Relaxed crystal structures

AlGeO3 (P-31m), relaxed in r2SCAN:
{"group": "P-31m", "cell": {"a": 4.822, "c": 6.187}, "sites": [["Al", "2e", 0, 0, 0.2936], ["Ge", "2c", "1/3", "2/3", 0], ["O", "6k", 0.3471, 0, 0.1678]]}
